Relaxed structures: Ag2SiSe3

Films of Ag2SiSe3 with (010) faces were cut to different thicknesses. Each has the bulk's composition, and bare surfaces. Indices refer to the conventional cell of the ordered crystal (P21/c). The in-plane lattice was held at the bulk's, and all atoms relaxed.

The (010) surface of Ag2SiSe3 (P21/c), 3.4 Å film, relaxed in HSE06:
12
Lattice="6.9456 0.013 0 -0.3841 12.3076 0 0 0 15.78" pbc="T T F"
Se 2.271 4.047 6.963
Se 2.192 7.797 6.966
Se 2.527 12.049 7.342
Si 1.235 5.902 7.528
Ag 1.351 1.787 7.915
Ag 4.695 3.795 7.885
Ag 4.632 7.947 7.865
Ag 1.03 9.942 7.895
Si 4.516 12.062 8.252
Se 6.192 5.902 8.438
Se 5.856 1.649 8.814
Se 5.552 10.207 8.817

The (010) surface of Ag2SiSe3 (P21/c), 3.4 Å film, relaxed in PBEsol:
12
Lattice="6.719 0 0 -0.3941 12.0959 0 0 0 15.78" pbc="T T F"
Se 2.207 3.953 6.81
Se 2.154 7.712 6.931
Se 2.37 11.81 7.328
Si 1.185 5.803 7.489
Ag 1.334 1.788 7.834
Ag 4.491 3.674 7.88
Ag 4.496 7.836 7.946
Ag 0.934 9.722 7.9
Si 4.347 11.851 8.291
Se 5.927 5.762 8.452
Se 5.71 1.664 8.849
Se 5.37 10.001 8.97

The (010) surface of Ag2SiSe3 (P21/c), 3.4 Å film, relaxed in r2SCAN:
12
Lattice="6.8614 -0.0001 0 -0.4025 12.2381 0 0 0 15.78" pbc="T T F"
Se 2.23 4.023 6.847
Se 2.176 7.778 6.961
Se 2.46 11.952 7.36
Si 1.211 5.872 7.488
Ag 4.591 3.727 7.847
Ag 1.364 1.795 7.872
Ag 4.594 7.914 7.908
Ag 0.959 9.846 7.933
Si 4.44 11.991 8.292
Se 6.092 5.833 8.42
Se 5.808 1.659 8.819
Se 5.459 10.142 8.933

The (010) surface of Ag2SiSe3 (P21/c), 6.9 Å film, relaxed in HSE06:
24
Lattice="6.9456 0.013 0 -0.3841 12.3076 0 0 0 19.2132" pbc="T T F"
Se 5.447 2.403 6.764
Se 2.36 0.193 7.198
Si 4.577 0.466 7.161
Se 1.976 5.049 7.158
Ag 1.127 2.586 7.29
Se 5.477 10.971 7.346
Ag 4.198 8.738 8.064
Se 5.602 6.463 8.346
Se 1.631 8.603 8.346
Ag 3.793 3.782 8.496
Si 0.988 6.456 8.611
Ag 2.143 0.933 9.593
Ag 4.419 11.387 9.62
Si 5.574 5.864 10.602
Ag 2.769 8.539 10.717
Se 4.93 3.718 10.867
Se 0.959 5.857 10.868
Ag 2.363 3.583 11.149
Se 1.084 1.35 11.867
Ag 5.434 9.734 11.924
Se 4.201 12.127 12.015
Se 4.586 7.272 12.055
Si 1.984 11.855 12.053
Se 1.114 9.917 12.449

The (010) surface of Ag2SiSe3 (P21/c), 6.9 Å film, relaxed in PBEsol:
24
Lattice="6.719 0 0 -0.3941 12.0959 0 0 0 19.2132" pbc="T T F"
Se 5.418 2.348 6.88
Se 2.029 4.898 7.233
Se 2.339 0.079 7.349
Si 4.582 0.37 7.28
Ag 1.22 2.467 7.52
Se 5.496 10.665 7.48
Se 1.574 8.498 8.238
Ag 4.138 8.54 8.163
Se 5.364 6.238 8.297
Ag 3.71 3.505 8.598
Si 0.98 6.34 8.624
Ag 3.918 11.05 9.515
Ag 2.407 1.046 9.698
Si 5.345 5.756 10.589
Ag 2.615 8.591 10.615
Se 0.961 5.858 10.917
Se 4.751 3.598 10.975
Ag 2.187 3.555 11.05
Se 0.829 1.431 11.734
Ag 5.105 9.629 11.693
Si 1.743 11.726 11.933
Se 3.986 12.017 11.865
Se 4.296 7.198 11.98
Se 0.907 9.748 12.334

The (010) surface of Ag2SiSe3 (P21/c), 6.9 Å film, relaxed in r2SCAN:
24
Lattice="6.8614 -0.0001 0 -0.4025 12.2381 0 0 0 19.2132" pbc="T T F"
Se 5.493 2.375 6.849
Si 4.647 0.413 7.213
Se 2.007 5.009 7.201
Se 2.421 0.132 7.269
Se 5.528 10.849 7.408
Ag 1.221 2.533 7.455
Ag 4.181 8.668 8.135
Se 5.505 6.355 8.321
Se 1.587 8.579 8.279
Ag 3.728 3.614 8.564
Si 0.978 6.429 8.616
Ag 4.123 11.223 9.558
Ag 2.336 1.015 9.655
Si 5.481 5.809 10.597
Ag 2.731 8.624 10.649
Se 4.872 3.659 10.934
Se 0.954 5.883 10.892
Ag 2.278 3.57 11.078
Se 0.93 1.389 11.805
Ag 5.237 9.704 11.758
Se 4.038 12.106 11.944
Se 4.452 7.229 12.012
Si 1.812 11.825 12.001
Se 0.966 9.863 12.364

The (010) surface of Ag2SiSe3 (P21/c), 10.3 Å film, relaxed in HSE06:
36
Lattice="6.9456 0.013 0 -0.3841 12.3076 0 0 0 22.6464" pbc="T T F"
Se 2.088 12.07 6.908
Se 1.72 8.113 7.14
Se 2.044 4.474 7.275
Ag 0.054 3.011 7.75
Ag 4.195 8.264 7.84
Si 4.057 12.182 7.835
Se 5.51 10.54 7.992
Se 5.693 6.073 8.216
Si 1.085 6.278 8.244
Se 5.114 1.728 8.809
Ag 1.886 10.125 8.795
Ag 0.946 0.487 9.031
Ag 2.724 2.934 9.274
Si 5.922 6.195 10.529
Se 1.283 6.423 10.565
Ag 5.891 10.55 10.755
Se 1.477 1.811 11.326
Se 5.232 4.204 11.323
Se 4.758 7.971 11.321
Se 1.567 10.352 11.324
Ag 2.61 4.389 11.892
Si 2.641 0.035 12.117
Se 4.948 0.276 12.081
Ag 6.005 9.095 13.373
Ag 4.227 6.648 13.615
Se 1.449 7.875 13.837
Ag 5.551 3.977 13.852
Si 4.75 0.131 14.402
Se 2.028 12.22 14.43
Se 2.229 4.379 14.655
Ag 0.914 2.103 14.806
Si 0.776 6.021 14.812
Ag 3.335 9.171 14.896
Se 5.325 10.634 15.372
Se 5.385 1.965 15.507
Se 5.753 5.923 15.738

The (010) surface of Ag2SiSe3 (P21/c), 10.3 Å film, relaxed in PBEsol:
36
Lattice="6.719 0 0 -0.3941 12.0959 0 0 0 22.6464" pbc="T T F"
Se 1.921 11.905 6.851
Se 1.644 8.05 7.202
Se 2 4.342 7.302
Ag -0.02 3.01 7.981
Si 3.809 11.913 8
Ag 4.023 8.101 8.13
Se 5.37 10.316 8.107
Se 5.435 5.872 8.246
Si 1.067 6.169 8.269
Ag 1.998 10.13 8.78
Ag 0.867 0.488 9.02
Se 4.862 1.68 9.028
Ag 2.512 2.88 9.361
Si 5.75 6.023 10.557
Se 1.337 6.343 10.592
Ag 5.76 10.39 10.784
Se 4.512 7.802 11.273
Se 1.611 10.044 11.269
Se 1.35 1.754 11.373
Se 5.168 3.996 11.377
Ag 2.597 4.342 11.862
Se 4.893 0.295 12.055
Si 2.194 12.071 12.09
Ag 5.674 8.927 13.286
Ag 4.029 6.536 13.626
Se 1.305 7.728 13.618
Ag 5.555 4.082 13.866
Si 4.623 0.121 14.377
Se 1.878 11.92 14.4
Ag 0.861 2.053 14.516
Se 2.208 4.268 14.539
Si 0.647 5.865 14.647
Ag 3.143 9.058 14.666
Se 5.163 10.39 15.345
Se 5.2 2.003 15.445
Se 5.478 5.857 15.795

The (010) surface of Ag2SiSe3 (P21/c), 10.3 Å film, relaxed in r2SCAN:
36
Lattice="6.8614 -0.0001 0 -0.4025 12.2381 0 0 0 22.6464" pbc="T T F"
Se 2.009 12.023 6.837
Se 1.677 8.1 7.156
Se 2.048 4.431 7.291
Ag 0.06 2.987 7.883
Si 3.939 12.096 7.864
Ag 4.105 8.21 8.025
Se 5.44 10.478 8.012
Se 5.591 5.975 8.204
Si 1.076 6.244 8.235
Ag 1.973 10.18 8.775
Se 4.978 1.719 8.86
Ag 0.901 0.468 9.025
Ag 2.589 2.912 9.349
Si 5.851 6.105 10.516
Se 1.292 6.397 10.561
Ag 5.849 10.505 10.757
Se 5.226 4.106 11.35
Se 4.642 7.878 11.262
Se 1.594 10.225 11.297
Se 1.412 1.759 11.384
Ag 2.619 4.386 11.89
Se 4.924 0.278 12.085
Si 2.219 12.224 12.13
Ag 5.818 9.031 13.298
Ag 4.13 6.587 13.621
Se 1.346 7.838 13.786
Ag 5.605 4.061 13.872
Si 4.708 0.125 14.412
Se 1.959 12.094 14.442
Ag 0.876 2.091 14.621
Se 2.211 4.359 14.634
Si 0.709 5.977 14.783
Ag 3.29 9.106 14.764
Se 5.278 10.55 15.355
Se 5.309 1.98 15.491
Se 5.641 5.904 15.81
